Relaxed structures: F-43m ScPdSb(110) on Fm-3m Ba2MgWO6(110)

3 cells of ScPdSb(110) on 2 of Ba2MgWO6(110), with [1-1-2] along [001]; the film is strained by +4.2% and +4.2% in the plane and −3.0% along its normal. The learned potential PET-MAD placed the film on the substrate, for up to three pairs of terminations. DFT then relaxed up to 6 Å on each side of the interface, with the rest of the substrate held and the rest of the film rigid, and the same atoms of each slab alone.

The interface (28 Ba, 14 Mg, 84 O, 30 Pd, 30 Sb, 30 Sc and 14 W atoms), relaxed in r2SCAN+rVV10:
230
Lattice="0 8.0757 0 -11.4208 0 0 0 0 56" pbc="T T F"
O -10.012 4.038 7.518
O -7.122 4.038 7.518
O -4.301 4.038 7.518
O -1.412 4.038 7.518
W -5.711 4.04 8.621
W -0.001 4.04 8.621
O -5.714 2.029 8.768
O -0.003 2.029 8.768
Ba -8.566 2.199 8.803
Ba -2.855 2.199 8.803
Ba -8.565 5.879 8.805
Ba -2.855 5.879 8.805
O -5.712 6.047 8.765
O -0.002 6.047 8.765
Mg -5.712 0.002 9.094
Mg -0.001 0.002 9.094
O -10.054 4.038 10.175
O -7.079 4.039 10.173
O -4.343 4.038 10.175
O -1.368 4.039 10.173
O -9.88 8.074 10.244
O -7.253 8.073 10.243
O -4.169 8.074 10.244
O -1.543 8.073 10.243
Ba -5.709 2.101 11.615
Ba 0.001 2.101 11.615
Mg -8.566 4.038 11.631
Mg -2.856 4.038 11.631
Ba -5.71 5.977 11.617
Ba 0.001 5.977 11.617
W -8.565 0.001 11.675
W -2.855 0.001 11.675
O -8.566 1.92 11.655
O -2.856 1.92 11.655
O -8.568 6.156 11.658
O -2.857 6.156 11.658
O -9.93 0 13.012
O -7.201 0 13.012
O -4.22 0 13.012
O -1.49 0 13.012
O -10.056 4.038 13.138
O -7.075 4.038 13.138
O -4.346 4.038 13.138
O -1.365 4.038 13.138
Mg -5.71 0 14.503
Mg 0 0 14.503
Ba -8.566 2.019 14.503
Ba -2.855 2.019 14.503
O -5.71 2.108 14.503
O 0 2.108 14.503
W -5.71 4.038 14.503
W 0 4.038 14.503
O -5.71 5.968 14.503
O 0 5.968 14.503
Ba -8.566 6.057 14.503
Ba -2.855 6.057 14.503
O -10.056 4.038 15.867
O -7.075 4.038 15.867
O -4.346 4.038 15.867
O -1.365 4.038 15.867
O -9.93 0 15.993
O -7.201 0 15.993
O -4.22 0 15.993
O -1.49 0 15.993
W -8.566 0 17.358
W -2.855 0 17.358
O -8.566 1.93 17.358
O -2.855 1.93 17.358
Ba -5.71 2.019 17.358
Ba 0 2.019 17.358
Mg -8.566 4.038 17.358
Mg -2.855 4.038 17.358
O -8.566 6.146 17.358
Ba -5.71 6.057 17.358
O -2.855 6.146 17.358
Ba 0 6.057 17.358
O -9.93 0 18.723
O -7.201 0 18.723
O -4.22 0 18.723
O -1.49 0 18.723
O -10.056 4.038 18.848
O -7.075 4.038 18.848
O -4.346 4.038 18.848
O -1.365 4.038 18.848
Mg -5.71 0 20.213
Mg 0 0 20.213
Ba -8.566 2.019 20.213
Ba -2.855 2.019 20.213
O -5.71 2.108 20.213
O 0 2.108 20.213
W -5.71 4.038 20.213
W 0 4.038 20.213
O -5.71 5.968 20.213
O 0 5.968 20.213
Ba -8.566 6.057 20.213
Ba -2.855 6.057 20.213
O -10.056 4.038 21.578
O -7.075 4.038 21.578
O -4.346 4.038 21.578
O -1.365 4.038 21.578
O -9.913 0 21.741
O -7.172 0.005 21.737
O -4.23 0.001 21.732
O -1.497 8.069 21.743
Ba -11.409 6.064 23.04
W -8.53 0.006 23.09
W -2.876 0.012 23.097
O -8.539 1.923 23.073
O -2.869 1.923 23.079
Ba -5.701 2.016 23.131
Ba -11.413 2.053 23.052
Mg -8.561 4.031 23.059
Mg -2.85 4.018 23.07
Ba -5.704 6.043 23.071
O -2.886 6.149 23.092
O -8.524 6.155 23.067
O -1.31 4.088 24.415
O -9.876 0.013 24.498
O -1.532 0.021 24.5
O -10.016 4.097 24.473
O -7.193 8.061 24.495
O -4.224 8.063 24.483
O -7.078 3.952 24.594
O -4.322 3.918 24.656
Mg -0.003 0.05 25.754
O -11.363 2.168 25.782
W -0.007 4.098 25.843
O -11.411 6.063 25.821
O -5.712 5.913 25.918
Ba -8.566 5.981 25.869
Ba -2.847 5.957 25.854
Ba -8.601 2.075 25.958
W -5.749 4.055 25.99
Mg -5.664 8.027 25.992
Ba -2.838 2.059 26.082
O -5.745 1.968 26.151
O -1.423 4.1 27.003
O -9.99 4.181 27.16
O -7.011 3.817 27.35
O -4.41 3.818 27.395
Sc -5.82 2.307 28.411
Sb -7.547 7.599 28.767
Pd -4.691 7.677 28.757
Sb -0.173 1.699 28.934
Sc -9.958 4.33 29.111
Pd -1.233 4.768 29.12
Pd -8.769 1.903 29.189
Sb -3.938 5.089 29.187
Sc -2.065 7.442 29.174
Sb -3.997 0.827 31.043
Pd -4.937 3.445 31.01
Sb -7.688 3.48 31.033
Pd -8.756 6.064 31.011
Sc -5.989 6.208 30.986
Sc -9.712 0.596 31.108
Sc -2.085 3.295 31.109
Sb -0.128 6.092 31.127
Pd -1.151 0.654 31.251
Pd -8.712 2.065 33.218
Sc -5.901 2.06 33.193
Sc -9.681 4.719 33.203
Sb -3.979 4.808 33.199
Sb -7.767 7.485 33.213
Pd -4.972 7.471 33.218
Sb -0.104 2.114 33.275
Pd -1.142 4.721 33.256
Sc -2.148 7.379 33.291
Sc -9.709 0.698 35.381
Pd -1.13 0.713 35.383
Sb -3.954 0.755 35.381
Sb -7.761 3.447 35.381
Pd -4.937 3.405 35.383
Sc -2.095 3.39 35.381
Pd -8.744 6.097 35.383
Sc -5.902 6.082 35.381
Sb -0.147 6.139 35.381
Sc -5.902 2.044 37.552
Pd -8.744 2.059 37.553
Sb -0.147 2.101 37.551
Sc -9.709 4.736 37.552
Sb -3.954 4.793 37.551
Pd -1.13 4.751 37.553
Pd -4.937 7.443 37.553
Sc -2.095 7.428 37.552
Sb -7.761 7.485 37.551
Sc -9.709 0.698 39.722
Pd -1.13 0.713 39.724
Sb -3.954 0.755 39.722
Sb -7.761 3.447 39.722
Pd -4.937 3.405 39.724
Sc -2.095 3.39 39.722
Pd -8.744 6.097 39.724
Sc -5.902 6.082 39.722
Sb -0.147 6.139 39.722
Sc -5.902 2.044 41.893
Pd -8.744 2.059 41.894
Sb -0.147 2.101 41.893
Sc -9.709 4.736 41.893
Sb -3.954 4.793 41.893
Pd -1.13 4.751 41.894
Pd -4.937 7.443 41.894
Sc -2.095 7.428 41.893
Sb -7.761 7.485 41.893
Sc -9.709 0.698 44.063
Pd -1.13 0.713 44.065
Sb -3.954 0.755 44.063
Sb -7.761 3.447 44.063
Pd -4.937 3.405 44.065
Sc -2.095 3.39 44.063
Pd -8.744 6.097 44.065
Sc -5.902 6.082 44.063
Sb -0.147 6.139 44.063
Pd -8.746 2.055 46.211
Sb -0.138 2.113 46.23
Pd -1.132 4.747 46.211
Sb -3.945 4.805 46.23
Pd -4.939 7.439 46.211
Sb -7.752 7.497 46.23
Sc -5.91 2.029 46.263
Sc -9.716 4.721 46.263
Sc -2.103 7.412 46.263
Sc -9.776 0.589 48.203
Sc -2.162 3.281 48.203
Sc -5.969 5.973 48.203
Pd -1.153 0.667 48.255
Pd -4.96 3.359 48.255
Pd -8.767 6.051 48.255
Sb -3.956 0.742 48.494
Sb -7.763 3.434 48.494
Sb -0.149 6.126 48.494

The strained slab of F-43m ScPdSb(110) alone (30 Pd, 30 Sb and 30 Sc atoms), relaxed in r2SCAN+rVV10:
90
Lattice="0 8.0757 0 -11.4208 0 0 0 0 33.6" pbc="T T F"
Sb -0.14 2.037 6.985
Sb -3.947 4.729 6.985
Sb -7.753 7.421 6.985
Sc -5.943 1.908 7.24
Sc -9.75 4.6 7.241
Sc -2.136 7.292 7.241
Pd -8.714 2.023 7.254
Pd -1.101 4.715 7.254
Pd -4.908 7.407 7.254
Sc -9.688 0.651 9.196
Sb -3.903 0.756 9.237
Sc -2.074 3.343 9.196
Sb -7.71 3.448 9.237
Sc -5.881 6.035 9.196
Sb -0.096 6.14 9.237
Pd -1.127 0.649 9.259
Pd -4.934 3.341 9.259
Pd -8.741 6.033 9.259
Pd -8.708 2.043 11.385
Sc -5.883 1.997 11.399
Sb -0.111 2.086 11.379
Sc -9.69 4.689 11.399
Pd -1.094 4.735 11.385
Sb -3.917 4.777 11.379
Pd -4.901 7.427 11.385
Sc -2.076 7.381 11.399
Sb -7.724 7.469 11.379
Sc -9.675 0.679 13.537
Sb -3.92 0.737 13.537
Pd -1.096 0.695 13.539
Sb -7.727 3.429 13.537
Pd -4.903 3.387 13.539
Sc -2.061 3.371 13.537
Pd -8.71 6.079 13.539
Sc -5.868 6.063 13.537
Sb -0.113 6.121 13.537
Pd -8.71 2.041 15.709
Sc -5.868 2.025 15.708
Sb -0.113 2.083 15.707
Sc -9.675 4.717 15.708
Pd -1.096 4.732 15.709
Sb -3.92 4.774 15.707
Pd -4.903 7.424 15.709
Sc -2.061 7.409 15.708
Sb -7.727 7.466 15.707
Sc -9.675 0.679 17.878
Sb -3.92 0.737 17.878
Pd -1.096 0.695 17.88
Sb -7.727 3.429 17.878
Pd -4.903 3.387 17.88
Sc -2.061 3.371 17.878
Pd -8.71 6.079 17.88
Sc -5.868 6.063 17.878
Sb -0.113 6.121 17.878
Sc -5.868 2.025 20.049
Sb -0.113 2.083 20.049
Sc -9.675 4.717 20.049
Sb -3.92 4.774 20.049
Sc -2.061 7.409 20.049
Sb -7.727 7.466 20.049
Pd -8.71 2.041 20.05
Pd -1.096 4.732 20.05
Pd -4.903 7.424 20.05
Sc -9.675 0.679 22.219
Sb -3.92 0.737 22.219
Pd -1.096 0.695 22.221
Sb -7.727 3.429 22.219
Pd -4.903 3.387 22.221
Sc -2.061 3.371 22.219
Pd -8.71 6.079 22.221
Sc -5.868 6.063 22.219
Sb -0.113 6.121 22.219
Pd -8.712 2.036 24.367
Sc -5.876 2.01 24.419
Sb -0.104 2.095 24.386
Sc -9.683 4.702 24.419
Pd -1.098 4.728 24.367
Sb -3.911 4.787 24.386
Pd -4.905 7.42 24.367
Sc -2.069 7.394 24.419
Sb -7.718 7.479 24.386
Sc -9.742 0.571 26.359
Pd -1.119 0.648 26.411
Pd -4.926 3.34 26.411
Sc -2.128 3.263 26.359
Pd -8.733 6.032 26.411
Sc -5.935 5.955 26.359
Sb -3.922 0.724 26.65
Sb -7.729 3.415 26.65
Sb -0.115 6.107 26.65
